Relaxed point defects in BaZn2P2 (Pnma)

Each is one defect in a periodic cell, named by the atoms that it adds and removes. Nearby atoms may have rearranged, and its site needn't be the most stable one. Unless it was free, the lattice is the bulk crystal's, which may come from another functional.

Ba in place of one P atom (Ba13P23Zn24, charge -1, atomic moments summing to 0.9 μB), loosely relaxed in r2SCAN+rVV10:
60
Lattice="-9.6887 0 0 0 0 -10.5147 0 -12.2995 0" pbc="T T T"
Zn -8.591 -11.267 -10.051
P -6.317 -7.139 -10.102
P -6.307 -3.072 -10.103
Zn -8.771 -7.157 -9.951
Zn -8.768 -3.079 -9.949
Zn -5.362 -5.116 -9.3
Zn -5.341 -9.088 -9.17
Zn -5.311 -1.143 -9.172
P -9.493 -5.122 -8.851
P -9.476 -9.229 -8.842
P -9.479 -1.015 -8.843
Ba -2.485 -7.104 -8.635
Ba -2.467 -3.139 -8.643
Ba -2.483 -11.281 -8.545
Ba -7.24 -11.28 -7.187
Ba -7.332 -7.179 -7.083
Ba -7.325 -3.081 -7.086
P -4.642 -9.18 -6.906
P -4.704 -5.133 -6.923
P -4.631 -1.079 -6.901
Zn -0.504 -9.221 -6.509
Zn -0.476 -5.128 -6.487
Zn -0.507 -1.031 -6.511
Zn -3.938 -11.271 -5.803
Zn -3.94 -7.147 -5.767
Zn -3.939 -3.121 -5.773
P -1.474 -11.276 -5.678
P -1.485 -7.152 -5.695
P -1.48 -3.11 -5.702
P -8.314 -9.213 -4.865
P -8.318 -1.048 -4.869
P -8.263 -5.133 -4.826
Zn -5.88 -9.225 -4.73
Zn -5.835 -5.127 -4.69
Zn -5.877 -1.025 -4.742
Zn -9.278 -11.277 -4.09
Zn -9.303 -7.151 -4.072
Zn -9.303 -3.121 -4.078
P -5.108 -11.274 -3.766
P -5.113 -7.178 -3.565
P -5.119 -3.066 -3.569
Ba -2.468 -9.168 -3.493
Ba -2.465 -1.089 -3.492
Ba -2.458 -5.126 -3.409
Ba -7.559 -9.056 -1.881
Ba -7.549 -1.194 -1.905
Ba -7.286 -5.119 -1.813
P -0.334 -11.274 -1.728
P -0.293 -7.106 -1.692
P -0.301 -3.137 -1.695
Zn -2.561 -11.272 -1.173
Zn -4.435 -7.18 -1.227
Zn -4.434 -3.08 -1.227
Ba -5.481 -11.268 -0.803
Zn -1.025 -5.122 -0.516
Zn -0.933 -1.128 -0.457
Zn -0.943 -9.1 -0.448
P -3.461 -5.13 -0.42
P -3.343 -9.153 -0.319
P -3.343 -1.108 -0.341

Ba in place of one P atom (Ba13P23Zn24, charge -3), loosely relaxed in r2SCAN+rVV10:
60
Lattice="-9.6887 0 0 0 0 -10.5147 0 -12.2995 0" pbc="T T T"
P -6.309 -7.122 -10.104
P -6.306 -3.056 -10.085
Zn -8.514 -11.263 -10.032
Zn -8.773 -7.146 -9.954
Zn -8.761 -3.07 -9.949
Zn -5.393 -5.105 -9.312
Zn -5.49 -9.226 -9.205
Zn -5.474 -0.966 -9.178
P -9.471 -9.223 -8.846
P -9.5 -5.116 -8.85
P -9.466 -1.01 -8.845
Ba -2.531 -7.118 -8.62
Ba -2.501 -3.122 -8.636
Ba -2.53 -11.29 -8.542
Ba -7.216 -11.284 -7.146
Ba -7.32 -7.187 -7.1
Ba -7.307 -3.101 -7.096
P -4.643 -9.184 -6.917
P -4.704 -5.146 -6.916
P -4.629 -1.107 -6.906
Zn -0.51 -9.217 -6.514
Zn -0.497 -5.135 -6.497
Zn -0.518 -1.05 -6.529
Zn -3.924 -11.282 -5.814
Zn -3.941 -7.168 -5.76
Zn -3.942 -3.127 -5.772
P -1.449 -11.282 -5.684
P -1.478 -7.154 -5.681
P -1.477 -3.128 -5.702
P -8.317 -9.193 -4.864
P -8.328 -1.071 -4.885
P -8.246 -5.134 -4.83
Zn -5.872 -1.047 -4.767
Zn -5.877 -9.204 -4.74
Zn -5.821 -5.121 -4.675
Zn -9.251 -11.276 -4.087
Zn -9.281 -7.138 -4.061
Zn -9.288 -3.133 -4.082
P -5.135 -11.275 -3.816
Ba -2.472 -9.183 -3.492
P -5.102 -7.172 -3.549
P -5.106 -3.057 -3.543
Ba -2.455 -1.085 -3.488
Ba -2.456 -5.122 -3.39
Ba -7.548 -9.047 -1.856
Ba -7.535 -1.193 -1.925
Ba -7.282 -5.095 -1.802
P -0.287 -11.279 -1.723
P -0.291 -7.107 -1.696
P -0.297 -3.145 -1.704
Zn -2.521 -11.264 -1.155
Zn -4.428 -7.205 -1.204
Zn -4.424 -3.047 -1.196
Ba -5.461 -11.278 -0.874
Zn -0.938 -9.11 -0.451
Zn -1.028 -5.126 -0.507
Zn -0.909 -1.116 -0.463
P -3.472 -5.131 -0.412
P -3.336 -9.171 -0.307
P -3.311 -1.084 -0.337

Ba in place of one P atom (Ba13P23Zn24, charge +2, atomic moments summing to 0.4 μB), loosely relaxed in r2SCAN+rVV10:
60
Lattice="-9.6887 0 0 0 0 -10.5147 0 -12.2995 0" pbc="T T T"
Zn -8.699 -11.279 -10.106
P -6.328 -7.201 -10.136
P -6.315 -3.086 -10.124
Zn -8.768 -7.166 -9.953
Zn -8.763 -3.088 -9.959
Zn -5.333 -5.141 -9.297
Zn -5.076 -8.807 -9.074
Zn -5.165 -1.339 -9.138
P -9.465 -5.128 -8.863
P -9.449 -9.241 -8.838
P -9.469 -1.025 -8.844
Ba -2.404 -3.169 -8.659
Ba -2.369 -7.052 -8.648
Ba -2.419 -11.288 -8.516
Ba -7.325 -11.297 -7.166
Ba -7.35 -7.175 -7.067
Ba -7.343 -3.084 -7.073
P -4.646 -9.221 -6.878
P -4.712 -5.129 -6.948
P -4.648 -1.039 -6.905
Zn -0.51 -9.226 -6.504
Zn -0.446 -5.123 -6.48
Zn -0.506 -1.033 -6.498
Zn -3.958 -11.283 -5.757
Zn -3.939 -7.112 -5.794
Zn -3.938 -3.129 -5.8
P -1.5 -11.28 -5.658
P -1.491 -7.154 -5.713
P -1.484 -3.1 -5.713
P -8.327 -9.24 -4.876
P -8.317 -1.03 -4.861
P -8.29 -5.134 -4.816
Zn -5.895 -9.24 -4.711
Zn -5.859 -5.134 -4.719
Zn -5.884 -1.026 -4.729
Zn -9.321 -11.284 -4.102
Zn -9.324 -7.162 -4.084
Zn -9.318 -3.103 -4.073
P -5.123 -11.282 -3.654
P -5.119 -7.188 -3.6
P -5.129 -3.076 -3.606
Ba -2.46 -9.151 -3.513
Ba -2.468 -1.112 -3.505
Ba -2.456 -5.124 -3.442
Ba -7.6 -9.045 -1.947
Ba -7.545 -1.19 -1.91
Ba -7.295 -5.126 -1.832
P -0.389 -11.271 -1.746
P -0.298 -7.126 -1.681
P -0.3 -3.114 -1.68
Zn -4.441 -7.159 -1.279
Zn -4.459 -3.094 -1.273
Zn -2.606 -11.276 -1.184
Ba -5.501 -11.195 -0.647
Zn -1.022 -5.119 -0.544
Zn -0.936 -9.117 -0.427
P -3.466 -5.123 -0.44
Zn -0.949 -1.122 -0.445
P -3.345 -9.144 -0.306
P -3.389 -1.087 -0.33

Ba in place of one P atom (Ba13P23Zn24, charge +4, atomic moments summing to 0.4 μB), relaxed in r2SCAN+rVV10:
60
Lattice="-9.6887 0 0 0 0 -10.5147 0 -12.2995 0" pbc="T T T"
P -6.349 -7.072 -10.181
P -6.351 -3.156 -10.181
Zn -8.922 -11.274 -10.118
Zn -8.743 -7.15 -10.029
Zn -8.743 -3.1 -10.025
Ba -5.745 -11.275 -9.506
Zn -5.263 -5.117 -9.302
Zn -4.975 -8.457 -9.096
Zn -4.97 -1.789 -9.085
P -9.403 -9.236 -8.895
P -9.436 -5.128 -8.876
P -9.397 -1.021 -8.892
Ba -2.283 -11.289 -8.674
Ba -2.237 -7.076 -8.743
Ba -2.239 -3.19 -8.746
Ba -7.362 -7.159 -7.084
Ba -7.367 -3.095 -7.081
P -4.73 -9.265 -6.959
P -4.667 -5.119 -6.982
P -4.728 -0.971 -6.954
Ba -7.623 -11.279 -6.794
Zn -0.485 -9.178 -6.505
Zn -0.432 -5.125 -6.508
Zn -0.485 -1.068 -6.505
Zn -3.856 -11.267 -5.852
Zn -3.899 -7.132 -5.869
Zn -3.899 -3.104 -5.87
P -1.459 -7.153 -5.753
P -1.457 -3.092 -5.751
P -1.428 -11.271 -5.722
P -8.311 -9.199 -4.766
P -8.293 -5.131 -4.843
Zn -5.83 -5.128 -4.775
P -8.314 -1.056 -4.765
Zn -5.846 -9.173 -4.705
Zn -5.848 -1.086 -4.703
Zn -9.317 -11.276 -3.978
Zn -9.277 -7.14 -4.028
Zn -9.279 -3.118 -4.027
P -5.061 -7.164 -3.653
P -5.064 -3.091 -3.65
P -5.051 -11.28 -3.648
Ba -2.373 -9.126 -3.529
Ba -2.426 -5.122 -3.485
Ba -2.371 -1.117 -3.533
Ba -7.313 -9.176 -1.858
Ba -7.266 -5.117 -1.916
Ba -7.319 -1.056 -1.86
P -0.42 -11.273 -1.716
P -0.256 -7.185 -1.674
P -0.256 -3.065 -1.673
Zn -3.913 -11.28 -1.586
Zn -4.417 -7.125 -1.321
Zn -4.418 -3.124 -1.32
Zn -1.023 -9.213 -0.566
Zn -0.968 -5.126 -0.616
Zn -1.018 -1.042 -0.565
P -3.414 -5.13 -0.468
P -3.534 -9.239 -0.412
P -3.525 -1.026 -0.41

Ba in place of one P atom (Ba13P23Zn24, charge -2, atomic moments summing to 0.5 μB), loosely relaxed in r2SCAN+rVV10:
60
Lattice="-9.6887 0 0 0 0 -10.5147 0 -12.2995 0" pbc="T T T"
Zn -8.601 -11.266 -10.051
P -6.303 -7.163 -10.087
P -6.31 -3.064 -10.11
Zn -8.761 -7.161 -9.951
Zn -8.774 -3.073 -9.956
Zn -5.38 -5.12 -9.313
Zn -5.384 -9.217 -9.158
Zn -5.301 -1.149 -9.17
P -9.49 -5.124 -8.852
P -9.486 -9.22 -8.841
P -9.482 -1.009 -8.843
Ba -2.51 -7.111 -8.624
Ba -2.458 -3.142 -8.642
Ba -2.511 -11.268 -8.535
Ba -7.226 -11.272 -7.194
Ba -7.318 -7.182 -7.088
Ba -7.326 -3.083 -7.098
P -4.625 -9.147 -6.882
P -4.708 -5.115 -6.926
P -4.627 -1.07 -6.901
Zn -0.508 -9.22 -6.504
Zn -0.49 -5.133 -6.491
Zn -0.52 -1.035 -6.519
Zn -3.928 -11.253 -5.795
Zn -3.933 -7.119 -5.752
Zn -3.94 -3.109 -5.781
P -1.463 -11.277 -5.677
P -1.474 -7.15 -5.683
P -1.483 -3.118 -5.703
P -8.318 -9.196 -4.862
P -8.328 -1.058 -4.89
P -8.253 -5.125 -4.832
Zn -5.885 -1.028 -4.755
Zn -5.879 -9.223 -4.73
Zn -5.828 -5.123 -4.684
Zn -9.262 -11.274 -4.095
Zn -9.291 -7.131 -4.071
Zn -9.297 -3.127 -4.086
P -5.122 -11.285 -3.779
P -5.115 -7.174 -3.551
P -5.113 -3.062 -3.566
Ba -2.483 -9.172 -3.489
Ba -2.463 -1.08 -3.491
Ba -2.458 -5.12 -3.397
Ba -7.56 -9.064 -1.883
Ba -7.548 -1.193 -1.943
Ba -7.286 -5.113 -1.811
P -0.338 -11.274 -1.736
P -0.278 -7.103 -1.694
P -0.31 -3.138 -1.701
Zn -4.432 -7.197 -1.214
Zn -4.42 -3.081 -1.222
Zn -2.558 -11.258 -1.147
Ba -5.493 -11.29 -0.811
Zn -0.942 -9.095 -0.457
Zn -1.02 -5.126 -0.516
Zn -0.919 -1.11 -0.46
P -3.462 -5.136 -0.418
P -3.338 -9.157 -0.311
P -3.329 -1.106 -0.341

Zn in place of one P atom (Ba12P23Zn25, charge +3), loosely relaxed in r2SCAN+rVV10:
60
Lattice="-9.6887 0 0 0 0 -10.5147 0 -12.2995 0" pbc="T T T"
P -6.297 -11.272 -10.067
P -6.275 -7.16 -10.052
P -6.271 -3.078 -10.05
Zn -8.727 -11.278 -9.975
Zn -8.737 -7.166 -9.984
Zn -8.733 -3.104 -9.981
Zn -5.319 -9.222 -9.285
Zn -5.285 -5.122 -9.254
Zn -5.315 -1.019 -9.288
P -9.493 -9.238 -8.855
P -9.498 -5.135 -8.859
P -9.485 -1.035 -8.852
Ba -2.388 -11.285 -8.755
Ba -2.449 -7.166 -8.71
Ba -2.448 -3.093 -8.705
Ba -7.303 -11.271 -7.068
Ba -7.372 -7.142 -7.112
Ba -7.365 -3.103 -7.104
P -4.641 -9.213 -6.901
P -4.614 -5.129 -6.902
P -4.644 -1.027 -6.901
Zn -0.492 -9.23 -6.521
Zn -0.44 -5.124 -6.499
Zn -0.481 -1.014 -6.52
Zn -3.849 -11.267 -5.96
Zn -3.833 -7.152 -5.799
Zn -3.837 -3.096 -5.797
P -1.472 -11.275 -5.674
P -1.38 -7.178 -5.699
P -1.376 -3.071 -5.704
P -8.225 -9.253 -4.796
Zn -5.862 -9.009 -4.827
P -8.231 -5.127 -4.803
Zn -5.818 -5.128 -4.757
Zn -5.866 -1.233 -4.812
P -8.229 -0.999 -4.792
Zn -9.239 -11.275 -3.987
Zn -9.212 -7.166 -4.003
Zn -9.203 -3.091 -4.001
Zn -5.169 -11.288 -3.654
P -5.011 -7.185 -3.587
P -5.006 -3.073 -3.594
Ba -2.321 -9.176 -3.434
Ba -2.354 -5.132 -3.448
Ba -2.304 -1.084 -3.443
Ba -7.289 -9.16 -1.765
Ba -7.217 -5.13 -1.805
Ba -7.279 -1.086 -1.766
P -0.213 -11.266 -1.659
P -0.218 -7.165 -1.661
P -0.207 -3.072 -1.66
Zn -4.4 -7.171 -1.23
Zn -4.402 -3.088 -1.229
Zn -4.412 -11.277 -1.096
P -3.426 -9.229 -0.468
Zn -0.973 -9.226 -0.538
Zn -0.977 -5.123 -0.533
P -3.42 -1.033 -0.477
Zn -0.965 -1.027 -0.541
P -3.421 -5.133 -0.45

Zn in place of one P atom (Ba12P23Zn25, charge -1), loosely relaxed in r2SCAN+rVV10:
60
Lattice="-9.6887 0 0 0 0 -10.5147 0 -12.2995 0" pbc="T T T"
P -6.301 -7.15 -10.105
P -6.297 -3.092 -10.103
Zn -8.725 -11.277 -9.954
P -6.301 -11.267 -10.022
Zn -8.736 -7.18 -9.994
Zn -8.73 -3.082 -9.986
Zn -5.296 -9.188 -9.303
Zn -5.299 -5.121 -9.283
Zn -5.302 -1.051 -9.309
P -9.489 -9.234 -8.831
P -9.475 -5.135 -8.848
P -9.482 -1.037 -8.826
Ba -2.498 -11.293 -8.699
Ba -2.452 -7.189 -8.698
Ba -2.449 -3.089 -8.694
Ba -7.299 -7.183 -7.082
Ba -7.297 -3.055 -7.077
Ba -7.246 -11.274 -7.036
P -4.63 -9.193 -7.008
P -4.617 -1.075 -7.029
P -4.643 -5.121 -6.938
Zn -0.479 -9.239 -6.471
Zn -0.449 -5.125 -6.489
Zn -0.47 -0.996 -6.47
Zn -4.034 -11.302 -5.807
Zn -3.907 -7.174 -5.818
Zn -3.884 -3.07 -5.811
P -1.526 -11.278 -5.67
P -1.455 -7.176 -5.696
P -1.423 -3.067 -5.691
P -8.228 -9.233 -4.82
P -8.244 -5.124 -4.834
P -8.17 -0.993 -4.813
Zn -5.708 -9.202 -4.71
Zn -5.793 -5.127 -4.721
Zn -5.646 -1.054 -4.731
Zn -9.239 -11.274 -4.019
Zn -9.228 -7.187 -4.033
Zn -9.203 -3.049 -4.033
Zn -5.114 -11.265 -3.564
P -5.057 -7.12 -3.601
P -5.035 -3.127 -3.599
Ba -2.387 -5.124 -3.454
Ba -2.453 -9.232 -3.44
Ba -2.419 -1.035 -3.416
Ba -7.225 -5.11 -1.854
Ba -7.2 -9.217 -1.817
Ba -7.198 -1.033 -1.804
P -0.206 -11.268 -1.663
P -0.222 -7.168 -1.685
P -0.212 -3.063 -1.68
Zn -4.492 -11.293 -1.227
Zn -4.379 -7.182 -1.249
Zn -4.365 -3.083 -1.245
Zn -0.965 -9.231 -0.542
Zn -0.96 -5.125 -0.54
Zn -0.958 -1.021 -0.523
P -3.399 -9.228 -0.434
P -3.402 -5.139 -0.436
P -3.391 -1.052 -0.415

Zn in place of one P atom (Ba12P23Zn25, charge -3), relaxed in r2SCAN+rVV10:
60
Lattice="-9.6887 0 0 0 0 -10.5147 0 -12.2995 0" pbc="T T T"
P -6.284 -7.156 -10.116
P -6.289 -3.075 -10.11
P -6.29 -11.263 -10.012
Zn -8.724 -7.177 -10.007
Zn -8.722 -3.074 -10.014
Zn -8.71 -11.277 -9.95
Zn -5.286 -9.201 -9.288
Zn -5.315 -5.118 -9.292
Zn -5.287 -1.028 -9.285
P -9.47 -5.13 -8.854
P -9.465 -9.211 -8.848
P -9.472 -1.052 -8.849
Ba -2.487 -11.289 -8.668
Ba -2.458 -7.179 -8.689
Ba -2.46 -3.077 -8.689
Ba -7.29 -7.187 -7.088
Ba -7.297 -3.055 -7.091
Ba -7.261 -11.285 -6.985
P -4.631 -9.196 -6.981
P -4.66 -5.11 -6.952
P -4.623 -1.037 -6.983
Zn -0.451 -9.218 -6.488
Zn -0.474 -5.13 -6.489
Zn -0.448 -1.031 -6.484
Zn -3.934 -7.176 -5.81
Zn -3.929 -3.061 -5.809
Zn -3.949 -11.29 -5.679
P -1.393 -11.278 -5.741
P -1.489 -7.177 -5.701
P -1.474 -3.084 -5.708
P -8.254 -9.184 -4.835
P -8.254 -5.122 -4.843
P -8.248 -1.059 -4.83
Zn -5.755 -9.283 -4.683
Zn -5.789 -5.143 -4.713
Zn -5.728 -1.014 -4.679
Zn -9.237 -11.276 -4.062
Zn -9.254 -7.176 -4.048
Zn -9.249 -3.07 -4.04
P -5.073 -7.152 -3.598
P -5.067 -3.139 -3.593
Zn -5.081 -11.287 -3.533
Ba -2.474 -9.239 -3.447
Ba -2.407 -5.112 -3.446
Ba -2.47 -1.024 -3.435
Ba -7.224 -5.102 -1.857
Ba -7.191 -9.236 -1.831
Ba -7.192 -0.984 -1.825
P -0.2 -11.276 -1.674
P -0.216 -7.17 -1.694
P -0.209 -3.085 -1.688
Zn -4.382 -11.277 -1.27
Zn -4.356 -7.181 -1.25
Zn -4.362 -3.079 -1.249
Zn -0.95 -9.229 -0.552
Zn -0.953 -5.13 -0.551
Zn -0.956 -1.026 -0.547
P -3.368 -9.202 -0.394
P -3.391 -5.128 -0.428
P -3.377 -1.06 -0.399

Zn in place of one P atom (Ba12P23Zn25, charge +2, atomic moments summing to 0.5 μB), loosely relaxed in r2SCAN+rVV10:
60
Lattice="-9.6887 0 0 0 0 -10.5147 0 -12.2995 0" pbc="T T T"
P -6.289 -7.161 -10.059
P -6.288 -3.083 -10.067
Zn -8.75 -11.283 -9.96
P -6.318 -11.269 -10.045
Zn -8.746 -7.169 -9.985
Zn -8.741 -3.096 -9.981
Zn -5.326 -9.217 -9.274
Zn -5.295 -5.122 -9.262
Zn -5.324 -1.026 -9.3
P -9.503 -5.136 -8.856
P -9.503 -9.238 -8.84
P -9.502 -1.038 -8.84
Ba -2.461 -11.284 -8.714
Ba -2.456 -7.159 -8.706
Ba -2.459 -3.093 -8.713
Ba -7.302 -11.271 -7.075
Ba -7.372 -7.135 -7.113
Ba -7.359 -3.108 -7.107
P -4.641 -1.052 -6.963
P -4.64 -9.207 -6.918
P -4.618 -5.131 -6.908
Zn -0.498 -9.241 -6.504
Zn -0.445 -5.124 -6.496
Zn -0.49 -1.001 -6.502
Zn -3.947 -11.297 -5.849
Zn -3.843 -7.157 -5.8
Zn -3.847 -3.089 -5.805
P -1.498 -11.273 -5.667
P -1.388 -7.181 -5.69
P -1.386 -3.071 -5.7
P -8.216 -9.252 -4.79
Zn -5.844 -9.029 -4.841
P -8.236 -5.125 -4.804
Zn -5.819 -5.125 -4.758
Zn -5.812 -1.171 -4.844
P -8.213 -0.993 -4.796
Zn -9.251 -11.274 -3.991
Zn -9.215 -7.172 -4.001
Zn -9.204 -3.079 -4.006
Zn -5.154 -11.285 -3.589
P -5.015 -7.182 -3.584
P -5.017 -3.061 -3.601
Ba -2.341 -9.191 -3.423
Ba -2.362 -5.128 -3.448
Ba -2.323 -1.072 -3.433
Ba -7.285 -9.179 -1.751
Ba -7.227 -5.129 -1.807
Ba -7.275 -1.068 -1.764
P -0.226 -11.262 -1.653
P -0.23 -7.164 -1.662
P -0.218 -3.062 -1.663
Zn -4.4 -7.177 -1.223
Zn -4.4 -3.083 -1.236
Zn -4.48 -11.266 -1.143
Zn -0.988 -9.231 -0.518
Zn -0.983 -5.12 -0.533
P -3.433 -1.026 -0.469
Zn -0.981 -1.016 -0.527
P -3.433 -9.231 -0.442
P -3.426 -5.129 -0.449

Zn in place of one P atom (Ba12P23Zn25, charge -2, atomic moments summing to 0.4 μB), relaxed in r2SCAN+rVV10:
60
Lattice="-9.6887 0 0 0 0 -10.5147 0 -12.2995 0" pbc="T T T"
P -6.294 -7.156 -10.113
P -6.294 -3.082 -10.107
Zn -8.715 -11.275 -9.951
P -6.295 -11.266 -10.016
Zn -8.727 -7.179 -10.004
Zn -8.725 -3.077 -10.001
Zn -5.292 -9.195 -9.297
Zn -5.312 -5.122 -9.288
Zn -5.292 -1.038 -9.298
P -9.472 -5.134 -8.851
P -9.476 -9.223 -8.839
P -9.472 -1.045 -8.839
Ba -2.493 -11.287 -8.689
Ba -2.449 -7.187 -8.697
Ba -2.455 -3.098 -8.697
Ba -7.297 -7.19 -7.091
Ba -7.293 -3.064 -7.088
Ba -7.252 -11.273 -7.009
P -4.63 -9.19 -7
P -4.622 -1.053 -7.005
P -4.658 -5.12 -6.944
Zn -0.46 -9.228 -6.478
Zn -0.463 -5.126 -6.492
Zn -0.455 -1.022 -6.478
Zn -3.92 -7.176 -5.814
Zn -3.911 -3.062 -5.806
Zn -3.993 -11.279 -5.744
P -1.461 -11.278 -5.71
P -1.473 -7.173 -5.701
P -1.462 -3.077 -5.699
P -8.244 -9.21 -4.828
P -8.252 -5.128 -4.84
P -8.23 -1.038 -4.827
Zn -5.724 -9.242 -4.7
Zn -5.794 -5.137 -4.714
Zn -5.699 -1.021 -4.701
Zn -9.241 -11.276 -4.038
Zn -9.247 -7.184 -4.037
Zn -9.241 -3.067 -4.036
P -5.063 -7.135 -3.596
P -5.057 -3.131 -3.596
Zn -5.088 -11.277 -3.539
Ba -2.458 -9.226 -3.442
Ba -2.402 -5.124 -3.448
Ba -2.448 -1.018 -3.426
Ba -7.224 -5.11 -1.851
Ba -7.187 -9.226 -1.825
Ba -7.187 -1.006 -1.822
P -0.201 -11.271 -1.666
P -0.212 -7.166 -1.685
P -0.212 -3.075 -1.682
Zn -4.417 -11.282 -1.247
Zn -4.366 -7.18 -1.248
Zn -4.364 -3.082 -1.248
Zn -0.954 -9.226 -0.545
Zn -0.957 -5.127 -0.548
Zn -0.955 -1.026 -0.533
P -3.377 -9.208 -0.408
P -3.396 -5.134 -0.429
P -3.378 -1.061 -0.404

One Zn vacancy (Ba24P48Zn47, charge -2), relaxed in r2SCAN+rVV10:
119
Lattice="-9.6887 0 10.5147 -9.6887 0 -10.5147 -9.6887 -12.2995 0" pbc="T T T"
P -9.496 -1.139 -8.85
Ba -12.138 -3.087 -8.705
Ba -17.198 -11.27 -7.382
Ba -16.994 -7.181 -7.092
P -14.337 -9.214 -6.944
P -14.328 -5.125 -6.931
Zn -19.853 -9.17 -6.532
Zn -10.142 -5.147 -6.494
Zn -10.169 -1.085 -6.538
Zn -13.563 -7.187 -5.8
Zn -13.57 -3.079 -5.794
P -20.794 -11.278 -5.726
P -11.123 -7.192 -5.689
P -11.14 -3.113 -5.677
P -17.934 -9.236 -4.861
P -8.249 -1.009 -4.862
Zn -15.51 -9.272 -4.769
P -17.928 -5.121 -4.834
Zn -5.827 -0.983 -4.77
Zn -15.492 -5.137 -4.727
Zn -15.509 -1.024 -4.671
Zn -18.909 -11.273 -4.055
Zn -18.902 -7.18 -4.039
Zn -9.215 -3.065 -4.039
P -24.396 -11.283 -3.595
P -14.728 -11.28 -3.594
P -14.735 -7.193 -3.603
P -14.738 -3.084 -3.593
Ba -21.751 -9.232 -3.462
Ba -12.064 -1.028 -3.461
Ba -12.059 -9.257 -3.435
Ba -12.074 -5.147 -3.44
Ba -16.89 -9.226 -1.841
Ba -16.903 -5.108 -1.824
Ba -7.217 -5.132 -1.822
Ba -7.203 -1.014 -1.84
P -19.552 -11.271 -1.685
P -19.535 -7.161 -1.686
P -9.895 -7.17 -1.665
P -19.585 -3.07 -1.666
P -9.848 -3.081 -1.685
Ba -17.013 -0.94 -1.706
Zn -23.729 -11.276 -1.234
Zn -14.056 -11.277 -1.232
Zn -23.759 -7.185 -1.246
Zn -14.055 -7.185 -1.245
Zn -14.067 -3.071 -1.245
Zn -4.365 -3.07 -1.247
Zn -20.302 -9.205 -0.562
Zn -10.614 -1.04 -0.561
Zn -10.582 -9.288 -0.508
P -22.716 -9.201 -0.468
Zn -20.327 -5.13 -0.549
Zn -10.638 -5.116 -0.546
P -13.028 -1.054 -0.467
P -13.074 -9.23 -0.433
P -22.769 -5.131 -0.444
P -13.08 -5.126 -0.443
P -3.385 -1.026 -0.434
P -25.511 -11.271 0.387
P -15.969 -11.271 0.433
P -15.958 -7.179 0.428
P -6.277 -7.167 0.424
P -15.964 -3.076 0.424
P -6.268 -3.065 0.428
Zn -18.401 -11.277 0.538
Zn -18.397 -7.201 0.536
Zn -8.706 -3.053 0.537
Zn -8.753 -7.126 0.56
Zn -18.439 -3.13 0.557
Zn -24.654 -9.226 1.219
Zn -14.959 -9.233 1.232
Zn -14.984 -5.123 1.224
Zn -5.295 -5.124 1.222
Zn -14.967 -1.018 1.219
Zn -5.27 -1.011 1.231
P -19.159 -9.241 1.664
P -9.498 -9.12 1.667
P -19.169 -5.189 1.664
P -9.479 -5.069 1.666
P -9.47 -1.017 1.664
Ba -21.867 -11.28 1.77
Ba -12.02 -11.278 1.778
Ba -21.829 -7.19 1.812
Ba -12.138 -7.176 1.81
Ba -12.141 -3.07 1.813
Ba -16.978 -7.186 3.442
Ba -16.996 -3.061 3.421
Ba -7.29 -3.053 3.442
Ba -16.975 -11.269 3.452
P -14.329 -9.22 3.598
P -14.33 -5.115 3.585
P -14.341 -1.024 3.571
P -4.641 -1.021 3.598
Zn -19.834 -9.238 4.02
Zn -10.141 -5.108 4.023
Zn -10.145 -1.017 4.02
Zn -23.288 -11.272 4.677
Zn -13.549 -11.273 4.698
Zn -13.571 -7.166 4.72
Zn -13.569 -3.056 4.715
P -20.848 -11.278 4.769
P -11.14 -7.144 4.838
P -11.127 -3.064 4.825
P -17.94 -9.227 5.707
P -17.93 -5.122 5.68
P -8.252 -1.016 5.707
Zn -15.508 -9.239 5.844
Zn -15.496 -5.121 5.788
Zn -18.977 -11.271 6.49
Zn -18.896 -7.173 6.509
Zn -9.209 -3.071 6.508
P -14.739 -7.18 6.921
P -14.74 -3.068 6.913
Ba -12.076 -5.115 7.072
Ba -12.058 -1.004 7.078
P -19.646 -11.27 8.771
Ba -17.012 -9.298 8.808
Zn -10.583 -0.956 10.006
